Relaxed surfaces of Sr3TiMn2O9 (P-3m1)

Miller indices refer to the conventional cell with roughly a = 5.4 Å, c = 6.6 Å. A slab's termination, or an adsorbate's site, needn't be the most stable one. Unless it was free, the lattice is the bulk crystal's, which may come from another functional.

A (01-12) slab with OH added as an adsorbate (1 H, 6 Mn, 28 O, 9 Sr and 3 Ti atoms, net moment 0.6 μB), relaxed in r2SCAN with the first 14 atoms held:
47
Lattice="5.4116 0 0 0 11.4805 0 0 0 23.5184" pbc="T T F"
O 2.634 3.783 6.114
Mn 2.641 2.38 6.983
O 2.64 8.093 6.958
Sr 5.346 8.206 7.066
O 1.258 1.286 7.283
O 4.028 1.285 7.273
Sr 2.641 5.739 7.802
O 5.345 5.731 7.827
Ti 5.345 0.028 7.901
O 1.26 10.13 8.13
O 4.021 10.13 8.129
O 2.647 3.243 8.64
Mn 2.64 8.891 8.568
Sr 5.347 3.212 8.714
O 1.274 7.641 9.164
O 4.019 7.65 9.177
Mn 5.353 6.349 9.529
O 5.345 0.645 9.57
Sr 2.631 0.498 9.7
O 1.266 5.104 10.042
O 4.013 5.12 10.056
Ti 2.643 3.836 10.509
O 2.633 9.564 10.492
Sr 5.349 9.554 10.515
O 1.274 2.549 10.99
O 4.005 2.559 10.975
O 5.385 7.014 11.433
Sr 2.662 7.157 11.357
Mn 5.332 1.278 11.507
O 3.99 0.002 11.79
O 1.247 11.464 11.822
Sr 5.356 4.384 12.45
O 2.619 4.564 12.356
Mn 2.655 10.247 12.44
O 1.286 8.986 12.89
O 4.056 9.042 12.854
Ti 5.387 7.61 13.121
O 5.306 1.82 13.197
Sr 2.606 1.972 13.32
O 3.875 6.488 13.652
O 1.217 6.378 13.819
Sr 5.345 10.907 13.948
Mn 2.705 5.217 14.009
O 2.65 11.063 14.043
O 1.353 3.916 14.587
O 3.767 4.099 14.656
H 0.605 4.287 15.072

A (01-12) slab with O added as an adsorbate (6 Mn, 28 O, 9 Sr and 3 Ti atoms), relaxed in r2SCAN with the first 14 atoms held:
46
Lattice="5.4116 0 0 0 11.4805 0 0 0 23.5184" pbc="T T F"
O 2.634 3.783 6.114
Mn 2.641 2.38 6.983
O 2.64 8.093 6.958
Sr 5.346 8.206 7.066
O 1.258 1.286 7.283
O 4.028 1.285 7.273
Sr 2.641 5.739 7.802
O 5.345 5.731 7.827
Ti 5.345 0.028 7.901
O 1.26 10.13 8.13
O 4.021 10.13 8.129
O 2.647 3.243 8.64
Mn 2.64 8.891 8.568
Sr 5.347 3.212 8.714
O 1.268 7.643 9.169
O 4.01 7.639 9.167
Mn 5.346 6.357 9.526
O 5.344 0.626 9.585
Sr 2.64 0.488 9.675
O 1.269 5.118 10.083
O 4.019 5.115 10.084
Ti 2.642 3.818 10.481
O 2.643 9.56 10.499
Sr 5.347 9.563 10.508
O 1.271 2.542 10.955
O 4.012 2.54 10.956
O 5.342 7.045 11.406
Sr 2.639 7.155 11.352
Mn 5.347 1.281 11.498
O 1.27 11.478 11.827
O 4.012 11.478 11.831
O 2.647 4.448 12.412
Sr 5.348 4.4 12.38
Mn 2.642 10.233 12.446
O 1.26 9.001 12.878
O 4.021 9 12.882
Ti 5.346 7.607 13.1
O 5.349 1.879 13.188
Sr 2.639 1.907 13.251
O 1.265 6.361 13.682
O 4.02 6.362 13.699
Mn 2.639 5.249 14
Sr 5.35 10.912 13.951
O 2.639 11.032 14.054
O 1.897 3.811 14.917
O 3.36 3.797 14.92

A (01-12) slab with O added as an adsorbate (6 Mn, 28 O, 9 Sr and 3 Ti atoms, net moment 1.5 μB), relaxed in r2SCAN with the first 14 atoms held:
46
Lattice="5.4116 0 0 0 11.4805 0 0 0 23.5184" pbc="T T F"
O 2.634 3.783 6.114
Mn 2.641 2.38 6.983
O 2.64 8.093 6.958
Sr 5.346 8.206 7.066
O 1.258 1.286 7.283
O 4.028 1.285 7.273
Sr 2.641 5.739 7.802
O 5.345 5.731 7.827
Ti 5.345 0.028 7.901
O 1.26 10.13 8.13
O 4.021 10.13 8.129
O 2.647 3.243 8.64
Mn 2.64 8.891 8.568
Sr 5.347 3.212 8.714
O 1.27 7.662 9.182
O 4.011 7.662 9.181
Mn 5.345 6.361 9.523
O 5.344 0.598 9.593
Sr 2.639 0.533 9.687
O 1.251 5.147 10.075
O 4.03 5.149 10.077
O 2.642 9.577 10.546
Sr 5.346 9.582 10.496
Ti 2.64 3.883 10.6
O 1.254 2.511 10.924
O 4.032 2.514 10.925
Sr 2.639 7.114 11.389
Mn 5.346 1.333 11.498
O 5.343 7.072 11.486
O 1.271 0.018 11.868
O 4.009 0.022 11.869
O 2.644 4.383 12.295
Sr 5.345 4.493 12.395
Mn 2.642 10.307 12.459
O 1.264 9.032 12.946
O 4.023 9.035 12.951
Ti 5.347 7.737 13.142
Sr 2.643 1.995 13.206
O 5.348 1.97 13.208
O 1.282 6.389 13.774
O 4.009 6.398 13.788
Sr 5.351 10.993 13.989
O 2.639 11.119 14.069
Mn 2.643 5.922 14.746
O 2.65 4.333 15.015
O 2.635 6.798 16.048

A (01-12) slab with O2H added as an adsorbate (1 H, 6 Mn, 29 O, 9 Sr and 3 Ti atoms, net moment 1 μB), relaxed in r2SCAN with the first 14 atoms held:
48
Lattice="5.4116 0 0 0 11.4805 0 0 0 23.5184" pbc="T T F"
O 2.634 3.783 6.114
Mn 2.641 2.38 6.983
O 2.64 8.093 6.958
Sr 5.346 8.206 7.066
O 1.258 1.286 7.283
O 4.028 1.285 7.273
Sr 2.641 5.739 7.802
O 5.345 5.731 7.827
Ti 5.345 0.028 7.901
O 1.26 10.13 8.13
O 4.021 10.13 8.129
O 2.647 3.243 8.64
Mn 2.64 8.891 8.568
Sr 5.347 3.212 8.714
O 4.007 7.649 9.171
O 1.267 7.653 9.177
Mn 5.344 6.355 9.515
O 5.346 0.608 9.601
Sr 2.641 0.527 9.656
O 1.257 5.136 10.077
O 4.031 5.125 10.063
O 2.64 9.56 10.535
Sr 5.345 9.572 10.476
Ti 2.646 3.872 10.579
O 1.256 2.528 10.966
O 4.016 2.509 10.961
Sr 2.631 7.112 11.324
O 5.321 7.065 11.437
Mn 5.346 1.3 11.498
O 1.277 11.471 11.848
O 4.023 11.446 11.854
Sr 5.353 4.436 12.344
O 2.673 4.493 12.322
Mn 2.635 10.266 12.439
O 1.243 8.986 12.924
O 3.989 8.95 12.952
Ti 5.336 7.682 13.103
O 5.342 1.906 13.208
Sr 2.639 1.951 13.211
O 1.261 6.297 13.681
O 4.131 6.231 13.802
Sr 5.342 10.945 13.976
O 2.636 11.062 14.052
Mn 2.647 5.491 14.293
O 2.592 3.949 14.828
O 2.481 6.408 15.842
H 4.26 6.48 16.456
O 3.498 5.939 16.719

A (01-12) slab with O2H added as an adsorbate (1 H, 6 Mn, 29 O, 9 Sr and 3 Ti atoms, net moment 1 μB), relaxed in r2SCAN with the first 14 atoms held:
48
Lattice="5.4116 0 0 0 11.4805 0 0 0 23.5184" pbc="T T F"
O 2.634 3.783 6.114
Mn 2.641 2.38 6.983
O 2.64 8.093 6.958
Sr 5.346 8.206 7.066
O 1.258 1.286 7.283
O 4.028 1.285 7.273
Sr 2.641 5.739 7.802
O 5.345 5.731 7.827
Ti 5.345 0.028 7.901
O 1.26 10.13 8.13
O 4.021 10.13 8.129
O 2.647 3.243 8.64
Mn 2.64 8.891 8.568
Sr 5.347 3.212 8.714
O 4.007 7.649 9.17
O 1.266 7.654 9.179
Mn 5.342 6.355 9.515
O 5.347 0.608 9.601
Sr 2.641 0.528 9.658
O 1.257 5.137 10.079
O 4.031 5.123 10.057
O 2.641 9.56 10.533
Sr 5.345 9.574 10.477
Ti 2.648 3.873 10.58
O 1.255 2.531 10.969
O 4.014 2.506 10.96
Sr 2.626 7.114 11.323
O 5.309 7.061 11.44
Mn 5.346 1.302 11.499
O 1.282 11.474 11.847
O 4.027 11.439 11.857
Sr 5.359 4.437 12.347
O 2.685 4.496 12.321
Mn 2.632 10.269 12.439
O 1.234 8.991 12.918
O 3.98 8.943 12.959
Ti 5.332 7.684 13.105
O 5.34 1.905 13.209
Sr 2.638 1.956 13.216
O 1.275 6.309 13.669
O 4.155 6.217 13.834
Sr 5.339 10.945 13.98
O 2.634 11.064 14.051
Mn 2.649 5.501 14.299
O 2.562 3.958 14.832
O 2.494 6.441 15.833
H 4.312 6.435 16.322
O 3.531 5.998 16.698

A (01-12) slab with OH added as an adsorbate (1 H, 6 Mn, 28 O, 9 Sr and 3 Ti atoms, net moment 1 μB), relaxed in r2SCAN with the first 14 atoms held:
47
Lattice="5.4116 0 0 0 11.4805 0 0 0 23.5184" pbc="T T F"
O 2.634 3.783 6.114
Mn 2.641 2.38 6.983
O 2.64 8.093 6.958
Sr 5.346 8.206 7.066
O 1.258 1.286 7.283
O 4.028 1.285 7.273
Sr 2.641 5.739 7.802
O 5.345 5.731 7.827
Ti 5.345 0.028 7.901
O 1.26 10.13 8.13
O 4.021 10.13 8.129
O 2.647 3.243 8.64
Mn 2.64 8.891 8.568
Sr 5.347 3.212 8.714
O 1.269 7.644 9.185
O 4.011 7.64 9.185
O 5.338 0.623 9.589
Mn 5.346 6.362 9.565
Sr 2.641 0.492 9.653
O 1.272 5.098 10.07
O 4.009 5.097 10.082
Ti 2.636 3.807 10.465
Sr 5.347 9.537 10.501
O 2.657 9.599 10.454
O 1.266 2.531 10.957
O 4.005 2.53 10.974
Sr 2.636 7.168 11.315
Mn 5.343 1.283 11.524
O 5.352 6.96 11.475
O 1.277 0.002 11.829
O 4.015 11.478 11.856
Sr 5.343 4.474 12.275
O 2.61 4.436 12.415
Mn 2.629 10.259 12.39
O 1.284 8.95 12.712
O 3.996 8.952 12.778
Sr 2.638 1.889 13.232
O 5.353 1.906 13.213
Ti 5.333 7.771 13.245
O 1.24 6.216 13.826
O 4.03 6.195 13.757
Mn 2.634 5.279 13.965
O 2.615 10.997 14.023
Sr 5.346 10.812 14.072
O 2.653 4.026 14.996
O 5.35 8.499 15.056
H 0.568 8.074 15.643

A (01-12) slab with O added as an adsorbate (6 Mn, 28 O, 9 Sr and 3 Ti atoms), relaxed in r2SCAN with the first 14 atoms held:
46
Lattice="5.4116 0 0 0 11.4805 0 0 0 23.5184" pbc="T T F"
O 2.634 3.783 6.114
Mn 2.641 2.38 6.983
O 2.64 8.093 6.958
Sr 5.346 8.206 7.066
O 1.258 1.286 7.283
O 4.028 1.285 7.273
Sr 2.641 5.739 7.802
O 5.345 5.731 7.827
Ti 5.345 0.028 7.901
O 1.26 10.13 8.13
O 4.021 10.13 8.129
O 2.647 3.243 8.64
Mn 2.64 8.891 8.568
Sr 5.347 3.212 8.714
O 1.284 7.659 9.172
O 3.999 7.661 9.173
O 5.343 0.641 9.566
Mn 5.346 6.387 9.605
Sr 2.64 0.496 9.73
O 1.28 5.091 10.066
O 3.999 5.096 10.069
Ti 2.64 3.833 10.528
O 2.641 9.619 10.478
Sr 5.348 9.495 10.585
O 1.278 2.54 10.966
O 4.007 2.544 10.968
O 5.349 6.944 11.391
Sr 2.642 7.183 11.362
Mn 5.346 1.284 11.547
O 1.265 0.017 11.858
O 4.011 0.022 11.859
Sr 5.345 4.521 12.273
O 2.636 4.433 12.432
Mn 2.641 10.191 12.435
O 1.306 8.953 12.74
O 3.98 8.959 12.739
Sr 2.641 1.891 13.231
O 5.348 1.925 13.224
Ti 5.348 7.798 13.559
O 1.238 6.187 13.81
O 4.027 6.202 13.796
Mn 2.639 5.274 13.997
O 2.639 10.991 14.018
Sr 5.346 10.835 14.091
O 2.652 4.013 15.009
O 5.348 8.579 15.036

A (01-12) slab with O2H added as an adsorbate (1 H, 6 Mn, 29 O, 9 Sr and 3 Ti atoms, net moment 1 μB), relaxed in r2SCAN with the first 14 atoms held:
48
Lattice="5.4116 0 0 0 11.4805 0 0 0 23.5184" pbc="T T F"
O 2.634 3.783 6.114
Mn 2.641 2.38 6.983
O 2.64 8.093 6.958
Sr 5.346 8.206 7.066
O 1.258 1.286 7.283
O 4.028 1.285 7.273
Sr 2.641 5.739 7.802
O 5.345 5.731 7.827
Ti 5.345 0.028 7.901
O 1.26 10.13 8.13
O 4.021 10.13 8.129
O 2.647 3.243 8.64
Mn 2.64 8.891 8.568
Sr 5.347 3.212 8.714
O 1.273 7.638 9.179
O 4.015 7.646 9.186
O 5.346 0.625 9.588
Mn 5.35 6.363 9.561
Sr 2.639 0.49 9.655
O 1.268 5.095 10.069
O 4.007 5.106 10.087
Ti 2.637 3.806 10.466
Sr 5.351 9.544 10.505
O 2.63 9.591 10.459
O 1.271 2.527 10.961
O 4.01 2.536 10.973
Sr 2.649 7.17 11.315
Mn 5.349 1.28 11.528
O 5.37 6.974 11.468
O 1.272 11.477 11.848
O 4.012 11.474 11.823
Sr 5.339 4.471 12.274
O 2.601 4.437 12.415
Mn 2.655 10.265 12.4
O 3.997 8.947 12.746
O 1.291 8.951 12.798
Sr 2.647 1.898 13.232
O 5.347 1.905 13.214
Ti 5.357 7.761 13.228
O 4.007 6.212 13.738
O 1.212 6.205 13.819
Mn 2.622 5.288 13.963
O 2.676 11.025 14.013
Sr 5.372 10.809 14.107
O 2.66 4.036 14.994
O 5.149 8.512 15.076
O 1.006 8.829 15.722
H 0.888 8.371 16.565

A (01-12) slab with O2H added as an adsorbate (1 H, 6 Mn, 29 O, 9 Sr and 3 Ti atoms, net moment 1 μB), relaxed in r2SCAN with the first 14 atoms held:
48
Lattice="5.4116 0 0 0 11.4805 0 0 0 23.5184" pbc="T T F"
O 2.634 3.783 6.114
Mn 2.641 2.38 6.983
O 2.64 8.093 6.958
Sr 5.346 8.206 7.066
O 1.258 1.286 7.283
O 4.028 1.285 7.273
Sr 2.641 5.739 7.802
O 5.345 5.731 7.827
Ti 5.345 0.028 7.901
O 1.26 10.13 8.13
O 4.021 10.13 8.129
O 2.647 3.243 8.64
Mn 2.64 8.891 8.568
Sr 5.347 3.212 8.714
O 1.275 7.636 9.176
O 4.017 7.649 9.187
O 5.35 0.622 9.589
Mn 5.35 6.364 9.562
Sr 2.637 0.492 9.654
O 1.265 5.091 10.074
O 4.005 5.11 10.085
Ti 2.64 3.806 10.467
Sr 5.351 9.54 10.506
O 2.621 9.593 10.461
O 1.281 2.52 10.969
O 4.02 2.541 10.962
Sr 2.644 7.168 11.316
Mn 5.345 1.281 11.527
O 5.371 6.981 11.464
O 3.994 0.008 11.817
O 1.257 11.469 11.867
Sr 5.342 4.47 12.275
O 2.625 4.435 12.415
Mn 2.65 10.261 12.393
O 4.002 8.956 12.737
O 1.315 8.931 12.818
Sr 2.638 1.892 13.24
O 5.337 1.911 13.211
Ti 5.336 7.751 13.239
O 3.999 6.248 13.748
O 1.214 6.184 13.802
Mn 2.63 5.283 13.963
O 2.694 11.001 14.021
Sr 5.324 10.825 14.114
O 2.675 4.034 14.99
O 5.324 8.478 15.071
H 1.801 8.886 15.06
O 1.074 9.084 15.68

A (01-12) slab with O2H added as an adsorbate (1 H, 6 Mn, 29 O, 9 Sr and 3 Ti atoms, net moment 1 μB), relaxed in r2SCAN with the first 14 atoms held:
48
Lattice="5.4116 0 0 0 11.4805 0 0 0 23.5184" pbc="T T F"
O 2.634 3.783 6.114
Mn 2.641 2.38 6.983
O 2.64 8.093 6.958
Sr 5.346 8.206 7.066
O 1.258 1.286 7.283
O 4.028 1.285 7.273
Sr 2.641 5.739 7.802
O 5.345 5.731 7.827
Ti 5.345 0.028 7.901
O 1.26 10.13 8.13
O 4.021 10.13 8.129
O 2.647 3.243 8.64
Mn 2.64 8.891 8.568
Sr 5.347 3.212 8.714
O 1.266 7.648 9.187
O 4.007 7.638 9.177
O 5.336 0.624 9.588
Mn 5.343 6.365 9.562
Sr 2.643 0.492 9.653
O 1.275 5.107 10.081
O 4.014 5.094 10.078
Ti 2.641 3.806 10.466
Sr 5.344 9.54 10.508
O 2.662 9.592 10.461
O 1.264 2.537 10.958
O 4.003 2.523 10.973
Sr 2.642 7.166 11.314
Mn 5.349 1.28 11.525
O 5.323 6.98 11.464
O 1.286 0.002 11.81
O 4.024 11.468 11.865
Sr 5.348 4.47 12.274
O 2.644 4.435 12.414
Mn 2.635 10.261 12.389
O 1.287 8.949 12.74
O 3.97 8.935 12.822
Sr 2.643 1.892 13.24
O 5.361 1.906 13.211
Ti 5.362 7.75 13.24
O 1.266 6.239 13.759
O 4.05 6.191 13.795
Mn 2.644 5.281 13.963
O 2.589 11.002 14.017
Sr 5.368 10.829 14.112
O 2.619 4.028 14.987
H 3.489 8.909 15.009
O 5.366 8.484 15.065
O 4.194 9.079 15.661

A (01-12) slab (6 Mn, 27 O, 9 Sr and 3 Ti atoms), relaxed in r2SCAN with the first 14 atoms held:
45
Lattice="5.4116 0 0 0 11.4805 0 0 0 23.5184" pbc="T T F"
O 2.634 3.783 6.114
Mn 2.641 2.38 6.983
O 2.64 8.093 6.958
Sr 5.346 8.206 7.066
O 1.258 1.286 7.283
O 4.028 1.285 7.273
Sr 2.641 5.739 7.802
O 5.345 5.731 7.827
Ti 5.345 0.028 7.901
O 1.26 10.13 8.13
O 4.021 10.13 8.129
O 2.647 3.243 8.64
Mn 2.64 8.891 8.568
Sr 5.347 3.212 8.714
O 1.27 7.645 9.174
O 4.012 7.645 9.174
Mn 5.347 6.359 9.524
O 5.343 0.611 9.593
Sr 2.64 0.497 9.668
O 1.263 5.122 10.082
O 4.019 5.123 10.085
Ti 2.641 3.826 10.51
O 2.641 9.566 10.51
Sr 5.346 9.567 10.509
O 1.263 2.529 10.934
O 4.02 2.531 10.938
Sr 2.641 7.156 11.35
O 5.348 7.041 11.426
Mn 5.347 1.294 11.494
O 1.269 0.006 11.844
O 4.011 0.008 11.846
Sr 5.347 4.441 12.306
O 2.639 4.408 12.379
Mn 2.641 10.243 12.451
O 1.261 9.003 12.89
O 4.021 9.004 12.89
Ti 5.347 7.625 13.118
Sr 2.641 1.914 13.217
O 5.349 1.922 13.192
O 1.255 6.367 13.741
O 4.025 6.367 13.738
Mn 2.641 5.273 14.036
Sr 5.347 10.926 13.952
O 2.641 11.041 14.061
O 2.643 3.871 14.904
